Relaxed structures: P63/mmc V2AlC(0001) on P4/mbm Hf3Ge2(100)

15 cells of V2AlC(0001) on 4 of Hf3Ge2(100), with [25-70] along [01-2]; the film is strained by −1.5% and −1.5% in the plane and +0.9% along its normal. The learned potential PET-MAD placed the film on the substrate, for up to three pairs of terminations. DFT then relaxed up to 6 Å on each side of the interface, with the rest of the substrate held and the rest of the film rigid, and the same atoms of each slab alone.

The interface (30 Al, 30 C, 32 Ge, 48 Hf and 60 V atoms), relaxed in r2SCAN+rVV10:
200
Lattice="7.3683 7.0883 0 -7.3683 7.0883 0 0 0 40.32" pbc="T T F"
Ge 0 2.688 7.129
Ge -3.684 9.777 7.129
Ge 0 9.777 7.129
Ge 3.684 9.777 7.129
Hf -1.843 4.573 7.566
Hf 1.841 4.573 7.566
Hf -1.843 11.661 7.566
Hf 1.841 11.661 7.566
Hf -5.528 8.353 8.532
Hf -1.844 8.353 8.532
Hf 1.84 8.353 8.532
Hf 5.524 8.353 8.532
Ge -3.684 6.18 8.719
Ge 0 6.18 8.719
Ge 3.684 6.18 8.719
Ge 0 13.268 8.719
Hf -3.683 3.55 9.784
Hf 0.001 3.55 9.784
Hf 3.685 3.55 9.784
Hf 0.001 10.638 9.784
Ge 0 0.92 10.65
Ge -3.684 8.008 10.65
Ge 0 8.008 10.65
Ge 3.684 8.008 10.65
Hf -5.526 5.891 10.906
Hf -1.842 5.891 10.906
Hf 1.842 5.891 10.906
Hf 5.526 5.89 10.906
Hf -1.842 2.339 12.076
Hf 1.842 2.339 12.076
Hf -1.842 9.428 12.076
Hf 1.842 9.428 12.076
Ge -3.684 4.47 12.356
Ge 0 4.47 12.356
Ge 3.684 4.47 12.356
Ge 0 11.558 12.356
Hf 0 0 13.281
Hf -3.684 7.088 13.281
Hf 0 7.088 13.281
Hf 3.684 7.088 13.281
Ge 0 2.619 14.207
Ge -3.684 9.707 14.207
Ge 0 9.707 14.207
Ge 3.684 9.707 14.207
Hf -1.842 4.749 14.486
Hf 1.842 4.749 14.486
Hf -1.842 11.837 14.486
Hf 1.842 11.837 14.486
Hf -5.529 8.3 15.596
Hf -1.845 8.274 15.595
Hf 1.837 8.27 15.579
Hf 5.521 8.316 15.613
Ge -3.686 6.149 15.899
Ge 0.001 6.126 15.92
Ge 3.672 6.15 15.899
Ge 0.005 13.253 15.89
Hf 0.016 10.632 16.849
Hf 3.687 3.547 16.88
Hf 0.03 3.561 16.928
Hf 3.606 10.652 16.879
Ge 0.026 7.971 17.649
Ge 0.01 0.985 17.724
Ge -3.692 8.039 17.675
Ge 3.615 8.055 17.679
Hf 5.521 5.845 17.97
Hf -5.534 5.885 18.01
Hf -1.906 5.728 18.054
Hf 1.884 5.764 18.109
Hf -1.723 9.344 19.231
Hf -1.946 2.422 19.275
Hf 1.865 2.324 19.37
Hf 1.71 9.295 19.368
Ge 0.014 11.474 19.49
Ge -3.908 4.339 19.839
Ge 3.885 4.296 19.783
Ge -0.008 4.294 19.906
Hf -0.222 6.982 20.093
Hf -3.669 7.065 20.107
Hf 3.858 7.059 20.083
Hf 7.052 7.065 20.14
V -2.151 4.272 21.945
V 0.238 2.764 22.033
V 2.653 4.275 22.021
V 5.141 5.642 22.049
V 2.788 9.899 22.025
V 0.276 11.322 22.009
V -4.655 5.619 22.134
V 5.182 8.43 22.093
V -4.71 8.474 22.125
V 0.273 8.534 22.101
V -2.273 9.883 22.054
V 0.267 5.618 22.206
V -2.138 7.113 22.18
V 2.619 7.093 22.227
V -7.068 7.066 22.349
C -1.385 11.307 23.148
C -1.39 2.818 23.174
C -3.797 4.222 23.202
C 1.063 4.197 23.247
C 3.515 5.644 23.231
C -3.875 9.929 23.186
C 1.109 9.924 23.193
C 1.071 1.429 23.325
C -1.383 5.643 23.26
C 5.962 7.037 23.297
C -3.839 7.062 23.262
C 1.021 7.09 23.319
C -1.383 8.533 23.261
C 3.539 8.487 23.25
C 1.083 12.681 23.291
V 4.362 9.912 24.349
V -0.599 1.422 24.417
V 1.896 2.829 24.381
V -0.582 4.207 24.377
V 4.339 4.226 24.354
V -3.019 5.631 24.373
V 1.881 5.633 24.415
V -5.471 7.05 24.432
V -0.593 7.091 24.419
V 4.335 7.053 24.402
V -3.046 8.512 24.386
V 1.889 8.518 24.401
V -0.561 9.93 24.358
V 1.914 11.295 24.372
V -0.599 12.68 24.397
Al 0.248 2.812 26.557
Al -2.208 4.23 26.557
Al 2.704 4.23 26.557
Al -4.665 5.648 26.557
Al 0.248 5.648 26.557
Al 5.16 5.648 26.557
Al -7.121 7.066 26.557
Al -2.208 7.066 26.557
Al 2.704 7.066 26.557
Al -4.665 8.483 26.557
Al 0.248 8.483 26.557
Al 5.16 8.483 26.557
Al -2.208 9.901 26.557
Al 2.704 9.901 26.557
Al 0.248 11.319 26.557
V -0.571 1.397 28.716
V 1.885 2.814 28.716
V -0.571 4.232 28.716
V 4.341 4.232 28.716
V -3.027 5.65 28.716
V 1.885 5.65 28.716
V -5.483 7.067 28.716
V -0.571 7.067 28.716
V 4.341 7.067 28.716
V -3.027 8.485 28.716
V 1.885 8.485 28.716
V -0.571 9.903 28.716
V 4.341 9.903 28.716
V 1.885 11.32 28.716
V -0.571 12.738 28.716
C 1.067 1.397 29.867
C -1.389 2.815 29.867
C -3.846 4.232 29.867
C 1.067 4.232 29.867
C -1.389 5.65 29.867
C 3.523 5.65 29.867
C -3.846 7.068 29.867
C 1.067 7.068 29.867
C 5.979 7.068 29.867
C -1.389 8.485 29.867
C 3.523 8.485 29.867
C -3.846 9.903 29.867
C 1.067 9.903 29.867
C -1.389 11.321 29.867
C 1.067 12.738 29.867
V 0.248 2.813 31.003
V -2.208 4.231 31.003
V 2.704 4.231 31.003
V -4.664 5.649 31.003
V 0.248 5.649 31.003
V 5.16 5.649 31.003
V -7.12 7.066 31.003
V -2.208 7.066 31.003
V 2.704 7.066 31.003
V -4.664 8.484 31.003
V 0.248 8.484 31.003
V 5.16 8.484 31.003
V -2.208 9.902 31.003
V 2.704 9.902 31.003
V 0.248 11.319 31.003
Al -0.566 1.397 33.214
Al 1.89 2.814 33.214
Al -0.566 4.232 33.214
Al 4.346 4.232 33.214
Al -3.022 5.65 33.214
Al 1.89 5.65 33.214
Al -5.478 7.067 33.214
Al -0.566 7.067 33.214
Al 4.346 7.067 33.214
Al -3.022 8.485 33.214
Al 1.89 8.485 33.214
Al -0.566 9.903 33.214
Al 4.346 9.903 33.214
Al 1.89 11.32 33.214
Al -0.566 12.738 33.214

The strained slab of P63/mmc V2AlC(0001) alone (30 Al, 30 C and 60 V atoms), relaxed in r2SCAN+rVV10:
120
Lattice="7.3683 7.0883 0 -7.3683 7.0883 0 0 0 25.6" pbc="T T F"
V 0.17 2.801 7.272
V -2.286 4.219 7.272
V 2.626 4.219 7.272
V -4.742 5.637 7.272
V 0.17 5.637 7.272
V 5.082 5.637 7.272
V -7.198 7.055 7.272
V -2.286 7.055 7.272
V 2.626 7.054 7.272
V -4.742 8.472 7.272
V 0.17 8.472 7.272
V 5.082 8.472 7.272
V -2.286 9.89 7.272
V 2.626 9.89 7.272
V 0.17 11.307 7.272
C 0.984 1.384 8.339
C -1.472 2.801 8.339
C -3.928 4.219 8.339
C 0.984 4.219 8.339
C -1.472 5.637 8.339
C 3.44 5.637 8.339
C -3.928 7.055 8.339
C 0.984 7.055 8.339
C 5.896 7.054 8.339
C -1.472 8.472 8.339
C 3.44 8.472 8.339
C -3.928 9.89 8.339
C 0.984 9.89 8.339
C -1.472 11.308 8.339
C 0.984 12.725 8.339
V -0.658 1.384 9.501
V 1.798 2.801 9.501
V -0.658 4.219 9.501
V 4.254 4.219 9.501
V -3.114 5.637 9.501
V 1.798 5.637 9.501
V -5.57 7.055 9.501
V -0.658 7.054 9.501
V 4.254 7.055 9.501
V -3.114 8.472 9.501
V 1.798 8.472 9.501
V -0.658 9.89 9.501
V 4.254 9.89 9.501
V 1.798 11.307 9.501
V -0.658 12.725 9.501
Al 0.166 2.801 11.677
Al -2.291 4.219 11.677
Al 2.622 4.219 11.677
Al -4.747 5.636 11.677
Al 0.165 5.636 11.677
Al 5.078 5.636 11.677
Al -7.203 7.054 11.677
Al -2.291 7.054 11.677
Al 2.622 7.054 11.677
Al -4.747 8.472 11.677
Al 0.165 8.472 11.677
Al 5.078 8.472 11.677
Al -2.291 9.889 11.677
Al 2.622 9.889 11.677
Al 0.165 11.307 11.677
V -0.653 1.385 13.836
V 1.803 2.803 13.836
V -0.653 4.22 13.836
V 4.259 4.22 13.836
V -3.109 5.638 13.836
V 1.803 5.638 13.836
V -5.565 7.056 13.836
V -0.653 7.056 13.836
V 4.259 7.056 13.836
V -3.109 8.473 13.836
V 1.803 8.473 13.836
V -0.653 9.891 13.836
V 4.259 9.891 13.836
V 1.803 11.309 13.836
V -0.653 12.726 13.836
C 0.985 1.385 14.987
C -1.472 2.803 14.987
C -3.928 4.221 14.987
C 0.985 4.221 14.987
C -1.472 5.638 14.987
C 3.441 5.638 14.987
C -3.928 7.056 14.987
C 0.984 7.056 14.987
C 5.897 7.056 14.987
C -1.472 8.474 14.987
C 3.441 8.474 14.987
C -3.928 9.891 14.987
C 0.984 9.891 14.987
C -1.472 11.309 14.987
C 0.985 12.727 14.987
V 0.166 2.802 16.123
V -2.29 4.22 16.123
V 2.622 4.22 16.123
V -4.746 5.637 16.123
V 0.166 5.637 16.123
V 5.078 5.637 16.123
V -7.202 7.055 16.123
V -2.29 7.055 16.123
V 2.622 7.055 16.123
V -4.746 8.473 16.123
V 0.166 8.473 16.123
V 5.078 8.473 16.123
V -2.29 9.89 16.123
V 2.622 9.89 16.123
V 0.166 11.308 16.123
Al -0.648 1.385 18.334
Al 1.808 2.803 18.334
Al -0.648 4.221 18.334
Al 4.264 4.221 18.334
Al -3.104 5.638 18.334
Al 1.808 5.638 18.334
Al -5.561 7.056 18.334
Al -0.648 7.056 18.334
Al 4.264 7.056 18.334
Al -3.104 8.473 18.334
Al 1.808 8.473 18.334
Al -0.648 9.891 18.334
Al 4.264 9.891 18.334
Al 1.808 11.309 18.334
Al -0.648 12.726 18.334

The interface (30 Al, 30 C, 32 Ge, 48 Hf and 60 V atoms), relaxed in r2SCAN+rVV10:
200
Lattice="7.3683 7.0883 0 -7.3683 7.0883 0 0 0 40.32" pbc="T T F"
Hf -0.002 0.029 7.082
Hf -3.686 7.117 7.082
Hf -0.002 7.117 7.082
Hf 3.682 7.117 7.082
Ge -0.003 2.677 7.842
Ge -3.687 9.765 7.842
Ge -0.002 9.765 7.842
Ge 3.682 9.765 7.842
Hf -1.845 4.726 8.185
Hf 1.84 4.726 8.185
Hf -1.844 11.814 8.185
Hf 1.84 11.814 8.185
Hf -5.528 8.298 9.291
Hf -1.844 8.298 9.291
Hf 1.84 8.298 9.291
Hf 5.525 8.298 9.291
Ge -3.684 6.151 9.603
Ge 0 6.151 9.603
Ge 3.684 6.151 9.603
Ge 0 13.24 9.603
Hf -0.001 3.543 10.521
Hf 3.683 3.542 10.521
Hf -0.001 10.631 10.521
Hf 3.683 10.631 10.521
Ge 0.001 0.924 11.444
Ge -3.683 8.013 11.444
Ge 0.001 8.013 11.444
Ge 3.685 8.013 11.444
Hf -5.527 5.89 11.732
Hf -1.843 5.89 11.732
Hf 1.841 5.89 11.732
Hf 5.525 5.89 11.732
Hf -1.842 2.339 12.857
Hf 1.842 2.339 12.857
Hf -1.842 9.428 12.857
Hf 1.842 9.428 12.857
Ge -3.684 4.47 13.137
Ge 0 4.47 13.137
Ge 3.684 4.47 13.137
Ge 0 11.558 13.137
Hf 0 0 14.062
Hf -3.684 7.088 14.062
Hf 0 7.088 14.062
Hf 3.684 7.088 14.062
Ge 0 2.619 14.987
Ge -3.684 9.707 14.987
Ge 0 9.707 14.987
Ge 3.684 9.707 14.987
Hf -1.842 4.75 15.298
Hf 1.836 4.76 15.283
Hf 1.847 11.848 15.286
Hf -1.84 11.862 15.299
Hf -5.488 8.276 16.378
Hf -1.839 8.273 16.381
Hf 1.803 8.276 16.377
Hf 5.526 8.255 16.378
Ge -3.673 6.155 16.716
Ge -0.009 6.154 16.72
Ge 3.657 6.153 16.72
Ge 0.027 13.243 16.724
Hf 0 3.506 17.577
Hf -3.678 10.625 17.601
Hf 0.006 10.623 17.605
Hf 3.681 10.596 17.576
Ge 0.121 0.859 18.464
Ge 3.556 7.944 18.458
Ge -3.603 7.98 18.553
Ge -0.07 7.988 18.556
Hf -1.838 5.805 18.906
Hf 5.521 6.019 18.927
Hf -5.346 5.912 19.01
Hf 1.655 5.907 19.026
Hf -1.857 2.029 19.769
Hf 1.961 2.37 19.81
Hf 1.751 9.465 19.823
Hf -1.845 9.602 19.861
Ge -3.534 4.079 20.183
Ge -0.146 4.053 20.197
Ge 3.687 4.566 20.157
Ge -0.016 11.674 20.182
V 3.14 6.44 22.018
V 0.591 13.554 22.006
V -4.265 7.863 22.061
V 0.621 7.869 22.115
V -1.832 12.051 22.07
V 0.566 2.237 22.157
V -1.833 3.659 22.172
V -4.319 5.069 22.184
V 0.67 5.074 22.185
V -1.792 6.492 22.196
V 5.545 7.866 22.198
V 3.136 9.336 22.192
V 3.114 3.539 22.253
V 0.588 10.625 22.261
V -1.828 9.233 22.358
C 6.361 6.419 23.225
C 1.504 6.471 23.241
C -5.929 7.868 23.187
C -1.038 2.213 23.316
C 1.436 3.617 23.3
C -3.475 3.654 23.336
C 3.908 5.027 23.279
C -0.984 5.059 23.301
C -3.454 6.464 23.26
C 3.913 7.862 23.259
C 1.471 9.253 23.322
C 1.406 12.125 23.252
C -0.976 7.837 23.368
C -3.484 9.24 23.367
C -1.023 10.689 23.372
V -0.184 0.76 24.404
V 2.229 2.164 24.436
V 2.27 5.045 24.427
V -2.643 5.051 24.441
V -0.147 6.44 24.445
V 4.73 6.436 24.393
V -5.127 6.465 24.385
V 2.291 7.845 24.409
V 4.711 9.29 24.444
V -0.198 12.143 24.424
V -0.194 3.621 24.452
V -2.672 7.832 24.479
V -0.166 9.258 24.499
V -2.664 10.714 24.481
V 2.251 10.717 24.453
Al 0.63 2.193 26.607
Al -1.826 3.611 26.607
Al 3.086 3.611 26.607
Al -4.282 5.028 26.607
Al 0.63 5.028 26.607
Al -1.826 6.446 26.607
Al 3.086 6.446 26.607
Al -4.282 7.864 26.607
Al 0.63 7.864 26.607
Al 5.542 7.864 26.607
Al -1.826 9.281 26.607
Al 3.086 9.281 26.607
Al 0.63 10.699 26.607
Al -1.826 12.117 26.607
Al 0.63 13.534 26.607
V -0.188 0.777 28.767
V 2.268 2.195 28.767
V -0.188 3.612 28.767
V -2.644 5.03 28.767
V 2.268 5.03 28.767
V -5.1 6.448 28.767
V -0.188 6.448 28.767
V 4.724 6.448 28.767
V -2.644 7.865 28.767
V 2.268 7.865 28.767
V -0.188 9.283 28.767
V 4.724 9.283 28.767
V -2.644 10.701 28.767
V 2.268 10.701 28.767
V -0.188 12.118 28.767
C -1.007 2.195 29.918
C -3.463 3.613 29.918
C 1.449 3.613 29.918
C -1.007 5.03 29.918
C 3.905 5.03 29.918
C -3.463 6.448 29.918
C 1.449 6.448 29.918
C 6.361 6.448 29.918
C -5.919 7.866 29.918
C -1.007 7.866 29.918
C 3.905 7.866 29.918
C -3.463 9.283 29.918
C 1.449 9.283 29.918
C -1.007 10.701 29.918
C 1.449 12.119 29.918
V 0.631 2.194 31.054
V -1.825 3.611 31.054
V 3.087 3.611 31.054
V -4.281 5.029 31.054
V 0.631 5.029 31.054
V -1.825 6.447 31.054
V 3.087 6.447 31.054
V -4.281 7.864 31.054
V 0.631 7.864 31.054
V 5.543 7.864 31.054
V -1.825 9.282 31.054
V 3.087 9.282 31.054
V 0.631 10.7 31.054
V -1.825 12.117 31.054
V 0.631 13.535 31.054
Al -0.184 0.777 33.265
Al 2.272 2.195 33.265
Al -0.184 3.612 33.265
Al -2.64 5.03 33.265
Al 2.272 5.03 33.265
Al -5.096 6.448 33.265
Al -0.184 6.448 33.265
Al 4.728 6.448 33.265
Al -2.64 7.865 33.265
Al 2.272 7.865 33.265
Al -0.184 9.283 33.265
Al 4.728 9.283 33.265
Al -2.64 10.701 33.265
Al 2.272 10.701 33.265
Al -0.184 12.118 33.265
